Relaxed structures: R-3c InF3(10-14) on Fd-3m Ca2Nb2O7(110)

2 cells of InF3(10-14) on 1 of Ca2Nb2O7(110), with [20-2-1] along [1-10]; the film is strained by +2.5% and −4.0% in the plane and −0.5% along its normal. The learned potential PET-MAD placed the film on the substrate, for up to three pairs of terminations. DFT then relaxed up to 6 Å on each side of the interface, with the rest of the substrate held and the rest of the film rigid, and the same atoms of each slab alone.

The interface (20 Ca, 84 F, 28 In, 20 Nb and 70 O atoms), relaxed in r2SCAN+rVV10:
222
Lattice="7.3645 0 0 0 10.415 0 0 0 53.76" pbc="T T F"
O 1.492 2.868 7.176
O 5.863 2.868 7.183
Nb 7.36 3.786 7.676
Ca 3.673 4.006 7.732
O 1.39 5.416 7.945
O 5.986 5.421 7.944
O 3.684 6.147 9.133
Ca 1.875 1.319 9.384
Ca 5.483 1.318 9.387
O 0 7.291 9.408
O 3.681 10.117 9.444
O 3.678 2.783 9.454
O 0.001 3.284 9.486
Nb 1.745 6.417 9.499
Nb 5.614 6.416 9.501
O 7.363 0.307 9.654
O 2.253 7.931 10.656
O 5.115 7.932 10.659
O 1.471 5.232 10.893
O 5.891 5.231 10.893
Nb 3.682 9.238 11.037
Ca 0.001 9.172 11.195
Nb 0 3.808 11.376
Ca 3.682 3.805 11.418
O 2.259 0.065 11.713
O 5.102 0.066 11.716
O 1.462 2.675 11.688
O 5.9 2.676 11.686
O 0 0.596 13.12
Nb 1.841 1.302 13.12
Nb 5.523 1.302 13.12
O 3.682 2.008 13.12
O 0 4.612 13.12
O 3.682 5.207 13.12
Ca 1.841 6.509 13.12
Ca 5.523 6.509 13.12
O 0 7.811 13.12
O 3.682 8.407 13.12
O 2.262 0 14.54
O 5.102 0 14.54
O 1.42 2.604 14.54
O 5.945 2.604 14.54
Nb 0 3.906 14.961
Ca 3.682 3.906 14.961
Ca 0 9.113 14.961
Nb 3.682 9.113 14.961
O 1.42 5.207 15.383
O 5.945 5.207 15.383
O 2.262 7.811 15.383
O 5.102 7.811 15.383
O 0 0 16.802
Ca 1.841 1.302 16.802
Ca 5.523 1.302 16.802
O 3.682 2.604 16.802
O 0 3.2 16.802
O 3.682 5.803 16.802
Nb 1.841 6.509 16.802
Nb 5.523 6.509 16.802
O 0 7.215 16.802
O 3.682 9.819 16.802
O 1.42 5.207 18.222
O 5.945 5.207 18.222
O 2.262 7.811 18.222
O 5.102 7.811 18.222
Nb 0 3.906 18.644
Ca 3.682 3.906 18.644
Ca 0 9.113 18.644
Nb 3.682 9.113 18.644
O 2.262 0 19.065
O 5.102 0 19.065
O 1.42 2.604 19.065
O 5.945 2.604 19.065
Nb 1.927 1.263 20.448
O 3.644 5.265 20.445
Ca 5.439 6.649 20.432
O 0.017 0.631 20.458
Nb 5.575 1.239 20.466
O 3.695 2.05 20.47
O 0.043 4.657 20.499
Ca 1.86 6.637 20.451
O 7.339 7.857 20.506
O 3.654 8.466 20.47
O 2.237 0.041 21.889
O 5.094 0.034 21.876
O 5.964 2.633 21.907
O 1.464 2.65 21.902
Nb 0.052 3.823 22.23
Ca 3.674 3.862 22.177
Ca 7.326 9.141 22.439
O 5.811 5.185 22.603
Nb 3.67 9.235 22.572
O 5.057 7.869 22.826
O 1.383 5.257 22.855
O 2.2 7.919 22.917
O 7.333 0.285 23.936
Nb 5.508 6.336 23.978
Ca 1.844 1.301 24.142
Ca 5.476 1.347 24.11
O 3.643 2.739 24.077
O 7.357 3.358 24.171
Nb 1.703 6.563 24.188
O 7.248 7.216 24.152
O 3.693 10.076 24.154
O 3.633 6.034 24.311
O 5.926 5.231 25.481
O 1.399 5.317 25.784
Ca 3.557 3.894 25.884
F 1.974 7.775 25.856
Nb 7.255 3.829 25.999
O 1.369 2.612 26.371
O 5.805 2.658 26.375
F 3.644 0.633 27.046
F 3.885 5.677 27.136
F 6.865 7.284 27.168
In 1.505 6.597 27.634
F 7.286 4.827 27.788
F 7.184 0.71 27.979
In 1.827 1.487 28.012
In 5.265 1.544 28.048
F 3.514 2.857 28.131
In 5.094 6.945 28.122
F 3.206 7.8 28.173
F 5.669 8.723 28.954
F 2.184 5.217 29.074
F 2.201 10.224 29.087
F 6.012 3.099 29.201
F 0.951 7.675 29.484
F 1.246 2.501 29.739
F 4.73 0.669 29.84
F 5.002 5.826 29.819
In 1.835 4.154 30.835
In 1.696 9.171 30.779
F 7.277 10.179 30.827
F 3.684 3.271 30.92
In 5.543 4.119 30.905
F 0.005 5.054 30.937
F 3.596 8.37 30.88
In 5.381 9.387 30.884
F 2.571 5.829 31.832
F 6.193 7.694 31.824
F 2.469 0.455 31.858
F 6.278 2.431 31.86
F 1.456 3.192 32.688
F 5.123 5.054 32.689
F 1.456 8.4 32.688
F 5.123 10.261 32.689
F 0.361 0.625 33.664
In 2.208 1.524 33.666
In 5.888 1.523 33.669
F 4.052 2.429 33.677
F 0.361 5.832 33.664
In 2.208 6.731 33.666
In 5.888 6.731 33.669
F 4.052 7.637 33.677
F 6.651 3.203 34.641
F 2.955 5.06 34.65
F 6.651 8.411 34.641
F 2.955 10.267 34.65
F 5.588 0.589 35.509
F 1.89 2.45 35.511
F 5.588 5.796 35.509
F 1.89 7.658 35.511
F 4.493 3.228 36.486
In 2.655 4.127 36.49
In 6.34 4.127 36.488
F 0.819 5.033 36.499
F 4.493 8.436 36.486
In 2.655 9.334 36.49
In 6.34 9.335 36.488
F 0.819 10.241 36.499
F 3.418 0.599 37.462
F 7.087 2.456 37.471
F 3.418 5.807 37.462
F 7.087 7.663 37.471
F 2.355 3.192 38.33
F 6.022 5.054 38.332
F 2.355 8.4 38.33
F 6.022 10.261 38.332
F 1.26 0.625 39.307
In 3.107 1.524 39.309
In 6.787 1.523 39.312
F 4.951 2.429 39.32
F 1.26 5.832 39.307
In 3.107 6.731 39.309
In 6.787 6.731 39.312
F 4.951 7.637 39.32
F 0.185 3.203 40.284
F 3.854 5.06 40.292
F 0.185 8.411 40.284
F 3.854 10.267 40.292
F 6.437 0.645 41.173
F 2.788 2.463 41.154
F 6.437 5.852 41.173
F 2.788 7.671 41.154
F 1.673 5.032 42.002
F 1.673 10.239 42.002
F 5.37 3.221 42.105
In 7.188 4.155 42.079
F 5.37 8.428 42.105
In 7.188 9.363 42.079
In 3.522 4.136 42.152
In 3.522 9.343 42.152
F 0.626 2.523 43.098
F 0.626 7.73 43.098
F 4.263 0.525 43.241
F 4.263 5.733 43.241
F 3.337 3.1 43.967
F 6.794 4.97 43.978
F 3.337 8.307 43.967
F 6.794 10.177 43.978
F 1.961 0.237 44.574
F 1.961 5.445 44.574
In 0.299 1.447 44.808
In 0.299 6.655 44.808
In 3.675 1.419 45.083
In 3.675 6.626 45.083
F 5.798 2.127 45.211
F 5.798 7.335 45.211
F 1.736 2.29 45.983
F 1.736 7.498 45.983
F 4.175 0.299 46.58
F 4.175 5.506 46.58

The strained slab of R-3c InF3(10-14) alone (84 F and 28 In atoms), relaxed in r2SCAN+rVV10:
112
Lattice="7.3645 0 0 0 10.415 0 0 0 33.6" pbc="T T F"
F 1.1 2.807 6.739
F 1.09 8.04 6.763
F 3.552 0.807 7.323
F 3.544 6.025 7.322
F 6.865 0.972 8.104
F 6.861 6.18 8.101
In 1.618 1.669 8.216
In 1.613 6.882 8.222
In 4.996 1.657 8.475
In 4.992 6.866 8.475
F 3.331 2.855 8.737
F 3.327 8.062 8.748
F 5.871 3.332 9.313
F 1.965 5.198 9.334
F 5.869 8.541 9.312
F 1.969 10.404 9.335
F 1.037 2.562 10.058
F 1.034 7.768 10.067
F 4.693 0.573 10.189
F 4.691 5.78 10.187
In 1.793 4.154 11.137
In 1.795 9.363 11.139
In 5.489 4.147 11.206
F 7.31 5.068 11.209
In 5.49 9.354 11.206
F 7.31 10.276 11.211
F 3.644 3.267 11.309
F 3.645 8.475 11.315
F 2.526 0.62 12.148
F 6.237 2.454 12.13
F 2.526 5.825 12.148
F 6.237 7.66 12.13
F 1.46 3.237 13.002
F 5.126 5.098 13.003
F 1.46 8.444 13.002
F 5.126 10.306 13.003
F 0.365 0.669 13.978
In 2.212 1.568 13.98
In 5.891 1.568 13.983
F 4.056 2.474 13.991
F 0.365 5.877 13.978
In 2.212 6.776 13.98
In 5.891 6.775 13.983
F 4.056 7.681 13.991
F 6.654 3.247 14.955
F 2.958 5.104 14.963
F 6.654 8.455 14.955
F 2.958 10.312 14.963
F 5.592 0.633 15.823
F 1.893 2.494 15.825
F 5.592 5.841 15.823
F 1.893 7.702 15.825
F 4.496 3.273 16.8
In 2.658 4.171 16.804
In 6.344 4.172 16.802
F 0.823 5.077 16.813
F 4.496 8.48 16.8
In 2.658 9.379 16.804
In 6.344 9.379 16.802
F 0.823 10.285 16.813
F 3.422 0.644 17.776
F 7.09 2.5 17.785
F 3.422 5.851 17.776
F 7.09 7.708 17.785
F 2.359 3.237 18.644
F 6.025 5.098 18.646
F 2.359 8.444 18.644
F 6.025 10.306 18.646
F 1.264 0.669 19.621
In 3.111 1.568 19.623
In 6.79 1.568 19.625
F 4.955 2.474 19.634
F 1.264 5.877 19.621
In 3.111 6.776 19.623
In 6.79 6.775 19.625
F 4.955 7.681 19.634
F 0.189 3.247 20.598
F 3.857 5.104 20.606
F 0.189 8.455 20.598
F 3.857 10.312 20.606
F 6.44 0.689 21.487
F 2.791 2.508 21.468
F 6.44 5.897 21.487
F 2.791 7.715 21.468
F 1.677 5.076 22.316
F 1.677 10.283 22.316
F 5.373 3.265 22.419
In 7.191 4.2 22.393
F 5.373 8.473 22.419
In 7.191 9.407 22.393
In 3.526 4.18 22.465
In 3.526 9.387 22.465
F 0.629 2.567 23.412
F 0.629 7.775 23.412
F 4.267 0.57 23.555
F 4.267 5.777 23.555
F 3.34 3.144 24.281
F 6.797 5.014 24.292
F 3.34 8.351 24.281
F 6.797 10.222 24.292
F 1.965 0.282 24.888
F 1.965 5.489 24.888
In 0.303 1.492 25.121
In 0.303 6.699 25.121
In 3.678 1.463 25.397
In 3.678 6.671 25.397
F 5.801 2.172 25.525
F 5.801 7.379 25.525
F 1.739 2.334 26.297
F 1.739 7.542 26.297
F 4.179 0.343 26.894
F 4.179 5.551 26.894
